Relaxed structures from a DFT study of a vacancy of Mg next to interstitial H in MgO (Fm-3m)

They can include metastable forms and reference structures, such as a clean host or a free molecule. Learned potentials proposed many of the starting structures, and made any amorphous part.

A periodic cell (HMg79O80, charge +1, net moment 2 μB), relaxed in HSE06:
160
Lattice="4.2019 8.4039 -8.4039 8.4039 8.4039 4.2019 8.4039 -8.4039 4.2019" pbc="T T T"
Mg 4.198 6.3 -6.29
O 6.308 6.302 -6.309
Mg 6.285 8.403 -6.295
Mg 12.591 0 -4.19
O 8.4 2.072 -4.183
Mg 10.498 2.096 -4.186
O 12.594 2.098 -4.194
Mg 4.196 4.208 -4.201
O 6.309 4.195 -4.202
Mg 8.405 4.204 -4.198
O 10.501 4.199 -4.2
Mg 12.601 4.196 -4.198
O 4.216 6.291 -4.202
Mg 6.306 6.299 -4.204
O 8.412 6.31 -4.211
Mg 10.508 6.295 -4.201
O 6.317 8.403 -4.209
Mg 8.4 8.403 -4.196
O 10.53 8.403 -4.218
O 8.412 10.497 -4.211
Mg 10.508 10.511 -4.201
O 10.501 12.607 -4.2
Mg 12.601 12.611 -4.198
O 12.594 14.709 -4.194
Mg 12.615 8.403 -4.14
O 8.389 0 -2.091
O 12.615 -0.001 -2.105
O 2.102 2.093 -2.093
Mg 4.202 2.108 -2.098
O 6.309 2.087 -2.09
Mg 8.404 2.141 -2.053
O 10.491 2.093 -2.091
Mg 12.602 2.103 -2.088
O 14.712 2.101 -2.106
O 4.204 4.196 -2.098
Mg 6.302 4.213 -2.104
O 8.403 4.217 -2.107
Mg 10.506 4.202 -2.091
O 12.605 4.206 -2.104
Mg 14.705 4.203 -2.1
O 6.309 6.304 -2.105
Mg 8.407 6.308 -2.105
O 10.512 6.308 -2.103
Mg 12.607 6.295 -2.094
O 14.707 6.309 -2.104
Mg 6.31 8.403 -2.102
O 8.413 8.403 -2.107
Mg 10.503 8.403 -2.095
O 12.613 8.403 -2.09
Mg 14.703 8.403 -2.117
Mg 8.407 10.498 -2.105
O 10.512 10.498 -2.103
Mg 12.607 10.511 -2.095
O 14.707 10.498 -2.104
Mg 10.506 12.605 -2.091
O 12.606 12.6 -2.104
Mg 14.705 12.604 -2.101
Mg 10.54 -0.001 -2.033
Mg 16.814 8.404 -0.131
O 8.383 -2.186 0.005
Mg 6.34 -2.148 0.002
Mg 10.465 -2.051 0.004
O 2.07 0 0
Mg 4.065 0.001 -0.003
O 6.293 0 -0.003
O 10.604 -0.001 0.015
Mg 12.63 -0.001 0.002
Mg 10.466 2.049 0.004
Mg 2.078 2.112 0.002
O 4.218 2.075 0.001
Mg 6.336 2.147 0.001
O 12.619 2.111 0
Mg 14.71 2.104 -0.002
O 8.381 2.181 0.004
Mg 4.2 4.209 -0.004
O 6.293 4.22 0.002
Mg 8.406 4.243 -0.001
O 10.505 4.209 0.002
Mg 12.601 4.194 0.001
O 14.713 4.208 0
Mg 16.809 4.199 0.004
Mg 6.299 6.311 -0.006
O 8.405 6.314 0.002
Mg 10.508 6.305 0.003
O 12.613 6.311 0.007
Mg 14.71 6.296 0.005
O 16.804 6.332 0.021
Mg 18.902 6.307 0.016
Mg 8.403 8.403 -0.003
O 10.509 8.403 0.006
Mg 12.6 8.403 -0.002
O 14.733 8.403 0.013
O 18.875 8.403 0.024
Mg 10.508 10.502 0.003
O 12.613 10.496 0.007
Mg 14.71 10.511 0.004
O 10.506 12.596 0.002
H 8.495 -0.002 1.046
O 8.394 -0.001 2.015
Mg 6.298 -4.219 2.105
O 8.399 -4.224 2.109
Mg 10.508 -4.206 2.093
Mg 8.403 -2.164 2.073
Mg 4.202 -2.11 2.099
O 6.31 -2.09 2.094
O 10.494 -2.096 2.098
Mg 12.611 -2.106 2.09
O 4.212 0 2.071
Mg 6.262 -0.001 2.137
Mg 10.576 -0.001 2.069
O 12.63 -0.001 2.109
Mg 4.202 2.109 2.099
O 6.31 2.089 2.093
O 10.493 2.095 2.098
Mg 12.611 2.105 2.09
O 14.712 2.098 2.097
Mg 8.403 2.162 2.074
Mg 6.298 4.218 2.105
O 8.399 4.222 2.108
Mg 10.508 4.205 2.093
O 12.607 4.207 2.104
Mg 14.706 4.19 2.099
O 16.807 4.185 2.095
O 6.292 6.312 2.106
Mg 8.397 6.31 2.108
O 10.506 6.309 2.108
Mg 12.606 6.295 2.104
O 14.713 6.316 2.113
O 18.895 6.309 2.111
O 8.393 8.403 2.109
Mg 10.482 8.403 2.094
O 12.613 8.404 2.126
Mg 14.671 8.403 2.075
Mg 16.808 6.261 2.152
O 10.505 -4.204 4.2
O 8.402 -2.083 4.181
Mg 10.502 -2.102 4.188
O 12.599 -2.099 4.194
O 10.484 -0.001 4.176
Mg 12.61 -0.001 4.188
O 14.71 -0.001 4.199
O 8.402 2.082 4.18
Mg 10.502 2.101 4.188
O 12.599 2.098 4.194
Mg 14.703 2.092 4.196
O 16.809 2.089 4.204
O 10.505 4.204 4.2
Mg 12.605 4.194 4.197
O 14.696 4.182 4.204
Mg 16.811 4.161 4.201
Mg 10.482 6.292 4.204
O 12.623 6.329 4.203
O 12.606 -4.199 6.304
Mg 12.603 -2.11 6.284
O 12.599 0 6.27
Mg 14.714 0 6.287
Mg 12.603 2.109 6.283
O 14.696 2.091 6.308
Mg 16.801 2.093 6.31
O 12.606 4.198 6.303

A periodic cell (HMg79O80, net moment 1 μB), relaxed in HSE06:
160
Lattice="4.2019 8.4039 -8.4039 8.4039 8.4039 4.2019 8.4039 -8.4039 4.2019" pbc="T T T"
Mg 4.201 6.261 -6.368
Mg 6.342 8.404 -6.369
O 6.294 6.31 -6.31
O 8.389 2.115 -4.202
Mg 10.552 2.056 -4.204
O 2.102 4.205 -4.203
Mg 4.2 4.201 -4.207
O 6.296 4.213 -4.204
Mg 8.407 4.2 -4.204
O 10.494 4.222 -4.202
O 4.202 6.333 -4.223
Mg 6.299 6.307 -4.218
O 8.395 6.311 -4.205
Mg 10.5 6.308 -4.205
O 6.273 8.404 -4.223
Mg 8.403 8.404 -4.212
O 10.505 8.404 -4.2
Mg 12.603 8.404 -4.199
O 8.395 10.498 -4.205
Mg 10.5 10.501 -4.205
O 10.494 12.587 -4.202
Mg 10.463 0 -2.167
Mg 12.605 2.144 -2.167
Mg 6.304 0 -2.102
O 8.387 0 -2.094
O 12.604 0.001 -2.107
O 2.095 2.099 -2.101
Mg 4.205 2.108 -2.092
O 6.303 2.109 -2.102
Mg 8.403 2.106 -2.113
O 10.511 2.097 -2.107
O 14.698 2.095 -2.108
O 4.203 4.212 -2.108
Mg 6.304 4.207 -2.102
O 8.403 4.211 -2.096
Mg 10.502 4.206 -2.11
O 12.603 4.223 -2.09
Mg 14.707 4.203 -2.11
O 6.302 6.313 -2.099
Mg 8.402 6.3 -2.106
O 10.497 6.312 -2.094
Mg 12.603 6.308 -2.094
O 14.702 6.305 -2.099
Mg 16.804 6.297 -2.089
Mg 6.31 8.404 -2.087
O 8.397 8.404 -2.108
Mg 10.506 8.404 -2.102
O 12.598 8.404 -2.093
Mg 14.7 8.404 -2.098
O 16.786 8.404 -2.109
Mg 8.402 10.509 -2.106
O 10.497 10.497 -2.095
Mg 12.603 10.501 -2.094
O 14.702 10.504 -2.099
Mg 16.804 10.512 -2.089
Mg 10.502 12.602 -2.11
O 12.603 12.586 -2.09
Mg 14.707 12.606 -2.11
Mg 6.306 -2.105 -0.003
O 8.411 -2.095 -0.008
Mg 10.509 -2.097 -0.016
O 2.21 0 -0.007
Mg 4.229 0 -0.001
O 6.309 0 -0.001
Mg 8.403 0 -0.011
O 10.536 0 -0.024
Mg 2.053 2.056 -0.004
O 4.215 2.113 -0.003
Mg 6.306 2.106 -0.003
O 8.411 2.096 -0.008
Mg 10.509 2.098 -0.016
O 12.606 2.071 -0.021
Mg 14.703 2.098 -0.017
Mg 4.197 4.197 0.004
O 6.308 4.209 0.001
Mg 8.406 4.197 -0.001
O 10.506 4.199 -0.001
Mg 12.604 4.204 -0.005
O 14.7 4.192 -0.002
Mg 16.811 4.204 -0.002
Mg 6.306 6.303 0.016
O 8.404 6.323 0.024
Mg 10.502 6.304 0.011
O 12.601 6.305 0.006
Mg 14.703 6.297 0.001
O 16.793 6.29 0
Mg 18.956 6.348 -0.002
Mg 8.406 8.404 -0.045
O 10.483 8.404 0.026
Mg 12.607 8.404 0.006
O 14.7 8.404 -0.001
Mg 16.78 8.404 0
O 18.798 8.404 -0.005
Mg 10.502 10.505 0.011
O 12.601 10.503 0.006
Mg 14.703 10.511 0.001
Mg 12.606 0 0.123
O 4.201 -4.199 2.101
Mg 6.299 -4.195 2.109
O 8.406 -4.175 2.087
Mg 10.509 -4.194 2.107
Mg 4.202 -2.102 2.089
O 6.306 -2.096 2.098
Mg 8.406 -2.094 2.094
O 10.514 -2.089 2.095
Mg 12.608 -2.11 2.119
O 4.218 0 2.109
Mg 6.306 0 2.099
O 8.411 0 2.092
Mg 10.496 0 2.115
O 12.612 0 2.132
Mg 4.202 2.103 2.089
O 6.306 2.097 2.098
Mg 8.406 2.095 2.094
O 10.514 2.09 2.095
Mg 12.608 2.111 2.119
O 14.705 2.091 2.103
O 4.201 4.2 2.101
Mg 6.299 4.196 2.109
O 8.406 4.176 2.088
Mg 10.509 4.195 2.107
O 12.607 4.192 2.094
Mg 14.707 4.198 2.1
O 16.807 4.194 2.106
Mg 8.404 6.24 2.144
O 6.31 6.307 2.104
O 10.499 6.306 2.101
Mg 12.609 6.297 2.109
O 14.707 6.296 2.1
Mg 16.807 6.299 2.089
O 18.915 6.308 2.095
Mg 10.565 8.404 2.143
O 12.627 8.404 2.091
O 8.405 8.405 2.191
H 8.407 8.404 3.167
O 8.404 -6.187 4.196
Mg 8.403 -4.17 4.202
O 10.515 -4.183 4.199
O 8.403 -2.088 4.202
Mg 10.507 -2.098 4.207
O 12.612 -2.097 4.209
O 10.501 0 4.204
Mg 12.604 0 4.218
O 14.73 0 4.231
O 8.403 2.089 4.202
Mg 10.507 2.099 4.207
O 12.612 2.098 4.209
Mg 14.71 2.102 4.218
O 16.808 2.082 4.226
Mg 8.403 4.171 4.202
O 10.515 4.184 4.199
Mg 12.601 4.208 4.206
O 14.711 4.196 4.203
Mg 16.81 4.207 4.201
O 8.404 6.189 4.196
Mg 10.457 6.349 4.198
O 12.619 6.291 4.199
Mg 14.648 0 6.349
O 14.713 2.098 6.306
Mg 16.808 2.165 6.346

A periodic cell (HMg79O80, charge -1), relaxed in HSE06:
160
Lattice="4.2019 8.4039 -8.4039 8.4039 8.4039 4.2019 8.4039 -8.4039 4.2019" pbc="T T T"
Mg 4.201 6.369 -6.372
Mg 6.235 8.404 -6.373
O 6.3 6.305 -6.311
O 8.415 8.404 -6.296
Mg 10.558 2.049 -4.207
O 8.388 2.116 -4.206
Mg 4.201 4.216 -4.212
O 6.302 4.209 -4.202
Mg 8.407 4.2 -4.205
O 10.492 4.222 -4.205
Mg 12.604 4.223 -4.194
O 4.202 6.292 -4.184
Mg 6.291 6.315 -4.215
O 8.399 6.306 -4.202
Mg 10.497 6.306 -4.204
O 12.602 6.314 -4.2
O 6.314 8.404 -4.184
Mg 8.389 8.404 -4.217
O 10.503 8.404 -4.198
Mg 12.602 8.404 -4.202
O 8.399 10.503 -4.202
Mg 10.497 10.503 -4.204
O 12.602 10.495 -4.2
O 10.492 12.587 -4.205
Mg 12.604 12.585 -4.194
Mg 10.571 0 -2.171
Mg 12.605 2.035 -2.17
Mg 6.309 0 -2.102
O 8.393 0 -2.098
O 2.098 2.1 -2.106
Mg 4.207 2.108 -2.093
O 6.306 2.107 -2.103
Mg 8.415 2.093 -2.113
O 10.506 2.102 -2.109
O 14.704 2.1 -2.109
O 4.204 4.203 -2.1
Mg 6.304 4.205 -2.102
O 8.405 4.208 -2.096
Mg 10.513 4.192 -2.11
O 12.603 4.216 -2.092
Mg 14.696 4.19 -2.11
O 6.309 6.306 -2.09
Mg 8.403 6.298 -2.106
O 10.499 6.31 -2.094
Mg 12.603 6.301 -2.095
O 14.701 6.304 -2.101
Mg 16.802 6.295 -2.092
Mg 6.302 8.404 -2.104
O 8.406 8.404 -2.099
Mg 10.505 8.404 -2.103
O 12.599 8.404 -2.094
Mg 14.702 8.404 -2.102
Mg 8.403 10.51 -2.106
O 10.499 10.498 -2.094
Mg 12.603 10.508 -2.095
O 14.701 10.505 -2.101
Mg 16.802 10.513 -2.092
Mg 10.513 12.616 -2.11
O 12.603 12.592 -2.092
Mg 14.696 12.619 -2.11
O 12.605 0 -1.976
O 10.502 -4.201 0
Mg 6.307 -2.102 -0.003
O 8.406 -2.098 -0.007
Mg 10.517 -2.088 -0.013
O 2.221 0 -0.026
Mg 4.221 0 0.008
O 6.31 0 -0.001
Mg 8.416 0 -0.016
O 10.494 0 0.016
Mg 12.606 0 0.009
Mg 2.046 2.048 -0.005
O 4.218 2.113 -0.005
Mg 6.307 2.103 -0.003
O 8.406 2.099 -0.007
Mg 10.517 2.089 -0.012
O 12.606 2.112 0.018
Mg 14.695 2.09 -0.013
Mg 4.195 4.194 0.002
O 6.308 4.206 0.001
Mg 8.408 4.193 -0.002
O 10.502 4.202 0
Mg 12.605 4.189 -0.01
O 14.706 4.196 0
Mg 16.811 4.204 -0.003
Mg 6.305 6.302 0.012
O 8.405 6.322 0.025
Mg 10.504 6.3 0.01
O 12.603 6.305 0.004
Mg 14.705 6.295 0
O 16.792 6.289 -0.004
Mg 18.962 6.356 -0.005
Mg 8.405 8.404 -0.045
O 10.486 8.404 0.025
Mg 12.61 8.404 0.004
O 14.702 8.404 -0.005
Mg 16.789 8.404 0.006
O 18.788 8.404 -0.025
Mg 10.504 10.508 0.01
O 12.603 10.504 0.004
Mg 14.705 10.514 0
O 4.199 -4.198 2.099
Mg 6.297 -4.193 2.108
O 8.404 -4.172 2.084
Mg 10.51 -4.193 2.107
Mg 4.19 -2.09 2.09
O 6.303 -2.096 2.099
Mg 8.405 -2.093 2.094
O 10.506 -2.095 2.104
Mg 12.608 -2.103 2.102
Mg 6.301 0 2.1
O 8.4 0 2.102
Mg 10.503 0 2.098
O 12.612 0 2.116
Mg 4.19 2.091 2.09
O 6.303 2.097 2.099
Mg 8.405 2.094 2.094
O 10.506 2.096 2.104
Mg 12.608 2.103 2.102
O 14.713 2.098 2.112
O 4.199 4.199 2.099
Mg 6.297 4.194 2.109
O 8.404 4.172 2.084
Mg 10.51 4.194 2.107
O 12.608 4.201 2.102
Mg 14.708 4.199 2.1
O 16.809 4.197 2.106
Mg 8.404 6.237 2.143
O 6.306 6.305 2.097
O 10.501 6.305 2.096
Mg 12.611 6.296 2.109
O 14.71 6.298 2.099
Mg 16.819 6.311 2.089
O 18.91 6.303 2.093
Mg 10.569 8.404 2.144
O 12.633 8.404 2.085
O 8.404 8.404 2.187
H 8.405 8.405 3.164
O 8.403 -6.179 4.177
O 10.515 -4.184 4.198
Mg 10.507 -2.1 4.203
O 12.61 -2.097 4.205
O 10.499 0 4.201
Mg 12.603 0 4.204
O 14.729 0 4.228
Mg 10.507 2.101 4.203
O 12.61 2.098 4.205
Mg 14.709 2.102 4.213
O 16.809 2.082 4.227
O 10.515 4.185 4.198
Mg 12.599 4.21 4.204
O 14.712 4.198 4.203
Mg 16.812 4.212 4.199
O 8.403 6.18 4.177
O 12.622 6.292 4.197
Mg 10.45 6.356 4.197
O 12.578 0 6.286
Mg 14.643 0 6.346
O 14.71 2.1 6.299
Mg 16.808 2.168 6.345

A periodic cell (HMg79O80, charge +1, net moment 2 μB), relaxed in DD-r2SCAN (33.3% exact exchange):
160
Lattice="4.1658 8.3316 -8.3316 8.3316 8.3316 4.1658 8.3316 -8.3316 4.1658" pbc="T T T"
O 6.255 6.249 -6.253
Mg 4.162 6.245 -6.234
Mg 6.23 8.332 -6.236
Mg 12.481 0 -4.154
O 12.486 2.08 -4.155
Mg 4.16 4.172 -4.163
O 6.256 4.16 -4.164
Mg 8.333 4.169 -4.162
O 10.411 4.164 -4.163
Mg 12.493 4.161 -4.162
O 4.178 6.238 -4.164
Mg 6.252 6.246 -4.167
Mg 10.419 6.24 -4.163
O 8.34 6.257 -4.174
O 6.262 8.332 -4.171
Mg 8.327 8.332 -4.158
O 10.439 8.332 -4.178
O 8.34 10.407 -4.174
Mg 10.419 10.423 -4.163
O 10.411 12.5 -4.163
Mg 12.493 12.503 -4.162
O 12.486 14.583 -4.156
O 8.328 2.052 -4.142
Mg 10.408 2.078 -4.148
Mg 12.509 8.332 -4.109
O 8.317 0 -2.055
O 12.508 0 -2.084
O 2.086 2.075 -2.073
Mg 4.166 2.091 -2.077
O 6.257 2.067 -2.069
O 10.401 2.076 -2.072
Mg 12.494 2.087 -2.068
O 14.586 2.083 -2.087
O 4.169 4.16 -2.078
Mg 6.248 4.181 -2.085
O 8.331 4.186 -2.089
Mg 10.418 4.169 -2.071
O 12.499 4.172 -2.085
Mg 14.579 4.167 -2.081
O 16.664 4.169 -2.081
Mg 12.5 6.243 -2.076
O 6.254 6.252 -2.086
Mg 8.335 6.255 -2.085
O 10.423 6.256 -2.084
O 14.582 6.255 -2.085
Mg 6.256 8.332 -2.084
O 8.341 8.332 -2.087
Mg 10.414 8.332 -2.076
O 12.506 8.332 -2.073
Mg 14.577 8.332 -2.099
Mg 8.335 10.408 -2.085
O 10.423 10.408 -2.084
Mg 12.5 10.421 -2.076
O 14.582 10.408 -2.085
Mg 10.418 12.495 -2.071
O 12.499 12.492 -2.085
Mg 14.579 12.496 -2.081
Mg 10.462 0 -2.016
Mg 8.333 2.139 -2.027
Mg 16.674 8.332 -0.142
O 8.309 -2.171 0.006
Mg 6.29 -2.148 0.004
Mg 10.369 -2.036 0.006
O 2.046 0 0.002
Mg 4.01 0.001 0.002
O 6.257 0 -0.002
O 10.505 0 0.015
Mg 12.519 0 0.006
Mg 10.369 2.036 0.006
Mg 2.06 2.095 0.004
O 4.187 2.053 0.003
Mg 6.289 2.149 0.004
O 12.51 2.093 0.001
Mg 14.583 2.086 -0.001
O 8.309 2.17 0.005
Mg 4.164 4.173 -0.003
O 6.238 4.19 0.003
Mg 8.339 4.203 0.003
O 10.419 4.178 0.004
Mg 12.492 4.16 0.002
O 14.587 4.172 0.002
Mg 16.665 4.163 0.004
Mg 14.585 6.241 0.004
Mg 6.246 6.258 -0.004
O 8.334 6.261 0.004
Mg 10.419 6.251 0.004
O 12.507 6.259 0.009
O 16.659 6.281 0.024
Mg 18.739 6.253 0.018
Mg 8.331 8.332 -0.002
O 10.421 8.332 0.008
Mg 12.491 8.332 -0.003
O 14.612 8.332 0.013
O 18.712 8.332 0.028
Mg 10.419 10.412 0.004
O 12.507 10.404 0.009
Mg 14.585 10.423 0.004
O 10.42 12.485 0.004
H 8.446 0 1.04
O 8.318 0 2
Mg 14.533 8.332 2.041
O 4.167 -4.168 2.085
Mg 6.246 -4.184 2.089
O 8.328 -4.189 2.095
Mg 10.418 -4.17 2.077
Mg 4.167 -2.091 2.082
O 6.256 -2.07 2.076
Mg 8.332 -2.146 2.05
O 10.404 -2.078 2.082
Mg 12.502 -2.087 2.073
O 4.178 0 2.052
Mg 6.209 0 2.135
Mg 10.486 0 2.053
O 12.521 0 2.091
Mg 4.167 2.091 2.082
O 6.256 2.07 2.076
Mg 8.332 2.146 2.05
O 10.404 2.078 2.082
Mg 12.502 2.087 2.073
O 14.586 2.08 2.08
O 16.663 4.146 2.077
Mg 6.246 4.185 2.09
O 8.328 4.19 2.094
Mg 10.418 4.17 2.077
O 12.5 4.172 2.088
Mg 14.579 4.151 2.081
Mg 12.498 6.241 2.088
Mg 16.665 6.193 2.139
O 6.238 6.259 2.09
Mg 8.325 6.256 2.091
O 10.417 6.257 2.093
O 14.588 6.265 2.097
O 18.732 6.256 2.094
O 8.322 8.332 2.091
Mg 10.391 8.332 2.076
O 12.507 8.332 2.115
O 8.331 -2.065 4.145
O 10.395 0 4.141
O 8.331 2.065 4.145
O 10.416 -4.168 4.166
Mg 10.412 -2.084 4.153
O 12.491 -2.08 4.159
Mg 12.502 0 4.152
O 14.584 0 4.164
Mg 10.412 2.084 4.153
O 12.491 2.081 4.159
Mg 14.578 2.074 4.162
O 16.665 2.071 4.169
O 14.569 4.142 4.169
Mg 16.671 4.129 4.169
O 10.416 4.169 4.166
Mg 12.496 4.159 4.163
Mg 10.392 6.237 4.17
O 12.519 6.28 4.168
Mg 12.495 -2.092 6.23
O 12.492 0 6.213
Mg 14.589 0 6.234
Mg 12.495 2.093 6.23
O 14.57 2.073 6.256
Mg 16.657 2.076 6.257

A periodic cell (HMg79O80, net moment 1 μB), relaxed in DD-r2SCAN (33.3% exact exchange):
160
Lattice="4.1658 8.3316 -8.3316 8.3316 8.3316 4.1658 8.3316 -8.3316 4.1658" pbc="T T T"
Mg 4.165 6.195 -6.314
O 6.24 6.256 -6.256
Mg 6.299 8.332 -6.315
Mg 10.461 2.038 -4.169
O 8.317 2.096 -4.166
O 2.084 4.169 -4.167
Mg 4.164 4.165 -4.17
O 6.242 4.176 -4.168
Mg 8.335 4.164 -4.168
O 10.404 4.184 -4.166
O 4.166 6.28 -4.189
Mg 6.244 6.252 -4.182
O 8.323 6.256 -4.169
Mg 10.409 6.253 -4.168
O 6.217 8.332 -4.189
Mg 8.33 8.332 -4.174
O 10.414 8.332 -4.164
Mg 12.494 8.332 -4.163
O 8.323 10.407 -4.169
Mg 10.409 10.41 -4.168
O 10.404 12.479 -4.166
O 8.313 0 -2.077
Mg 10.362 0 -2.149
O 12.495 0 -2.105
O 2.077 2.081 -2.084
Mg 4.169 2.089 -2.075
O 6.249 2.091 -2.084
Mg 8.329 2.088 -2.095
O 10.421 2.078 -2.089
Mg 12.496 2.137 -2.148
O 14.571 2.076 -2.09
O 4.167 4.175 -2.089
Mg 6.249 4.17 -2.084
O 8.33 4.174 -2.078
Mg 10.411 4.171 -2.092
O 12.495 4.187 -2.073
Mg 14.582 4.168 -2.092
Mg 8.329 6.246 -2.087
Mg 16.66 6.243 -2.072
O 6.247 6.259 -2.081
O 10.407 6.257 -2.077
Mg 12.494 6.254 -2.077
O 14.576 6.25 -2.081
Mg 6.256 8.332 -2.069
O 8.325 8.332 -2.088
Mg 10.415 8.332 -2.083
O 12.49 8.332 -2.075
Mg 14.573 8.332 -2.081
O 16.641 8.332 -2.091
Mg 8.329 10.418 -2.087
O 10.407 10.406 -2.077
Mg 12.494 10.41 -2.077
O 14.576 10.413 -2.081
Mg 16.659 10.421 -2.072
Mg 10.411 12.492 -2.092
O 12.495 12.476 -2.073
Mg 14.582 12.496 -2.092
Mg 6.252 -2.087 -0.003
O 8.338 -2.077 -0.009
Mg 10.419 -2.079 -0.016
O 2.189 0 -0.006
Mg 4.192 0 -0.003
O 6.255 0 -0.001
Mg 8.331 0 -0.01
O 10.447 0 -0.026
Mg 2.035 2.038 -0.004
O 4.178 2.094 -0.003
Mg 6.252 2.087 -0.003
O 8.338 2.077 -0.009
Mg 10.419 2.079 -0.016
O 12.497 2.051 -0.024
Mg 14.576 2.079 -0.016
Mg 4.161 4.16 0.003
O 6.253 4.172 0.001
Mg 8.333 4.161 0
O 10.416 4.163 -0.002
Mg 12.496 4.167 -0.004
O 14.574 4.156 -0.002
Mg 16.666 4.168 -0.002
Mg 6.251 6.248 0.016
Mg 10.412 6.249 0.011
Mg 14.576 6.243 0.001
O 16.649 6.236 0
O 8.331 6.267 0.023
O 12.492 6.251 0.006
Mg 18.792 6.293 -0.003
Mg 8.334 8.332 -0.039
O 10.394 8.332 0.025
Mg 12.498 8.332 0.006
O 14.573 8.332 -0.001
Mg 16.636 8.332 -0.002
O 18.638 8.332 -0.005
Mg 10.412 10.414 0.011
O 12.492 10.413 0.006
Mg 14.576 10.42 0.001
Mg 12.498 0 0.133
O 4.164 -4.163 2.083
Mg 6.245 -4.16 2.09
Mg 10.418 -4.159 2.089
O 8.334 -4.139 2.069
Mg 4.167 -2.085 2.071
O 6.251 -2.079 2.08
Mg 8.333 -2.077 2.076
O 10.423 -2.072 2.077
Mg 12.499 -2.093 2.1
O 4.183 0 2.091
Mg 6.252 0 2.081
O 8.338 0 2.075
Mg 10.405 0 2.096
O 12.503 0 2.116
Mg 4.167 2.085 2.071
O 6.251 2.079 2.08
Mg 8.333 2.077 2.076
O 10.423 2.072 2.077
Mg 12.499 2.093 2.1
O 14.578 2.073 2.085
O 8.334 4.139 2.069
O 4.164 4.163 2.083
Mg 6.245 4.16 2.09
Mg 10.418 4.159 2.089
O 12.498 4.156 2.076
Mg 14.581 4.161 2.082
O 16.662 4.158 2.087
Mg 8.332 6.187 2.126
Mg 12.5 6.243 2.091
O 14.58 6.241 2.082
Mg 16.661 6.244 2.071
O 6.255 6.252 2.085
O 10.409 6.251 2.082
O 18.753 6.254 2.077
Mg 10.473 8.332 2.126
O 12.519 8.332 2.073
Mg 14.581 8.332 2.081
O 8.333 8.332 2.166
H 8.334 8.331 3.135
O 8.331 -6.137 4.16
Mg 8.331 -4.135 4.164
O 10.424 -4.149 4.163
O 8.331 -2.071 4.165
Mg 10.417 -2.08 4.171
O 12.503 -2.08 4.172
O 10.41 0 4.167
Mg 12.496 0 4.182
O 14.602 0 4.194
O 8.331 2.071 4.165
Mg 10.417 2.08 4.171
O 12.503 2.08 4.172
Mg 14.583 2.083 4.182
O 16.663 2.065 4.189
Mg 8.331 4.135 4.164
O 10.423 4.149 4.163
Mg 12.493 4.172 4.169
O 14.585 4.16 4.166
Mg 16.665 4.171 4.166
O 8.331 6.137 4.16
O 12.51 6.238 4.163
Mg 10.367 6.294 4.161
Mg 14.523 0 6.295
O 14.586 2.079 6.251
Mg 16.664 2.144 6.292
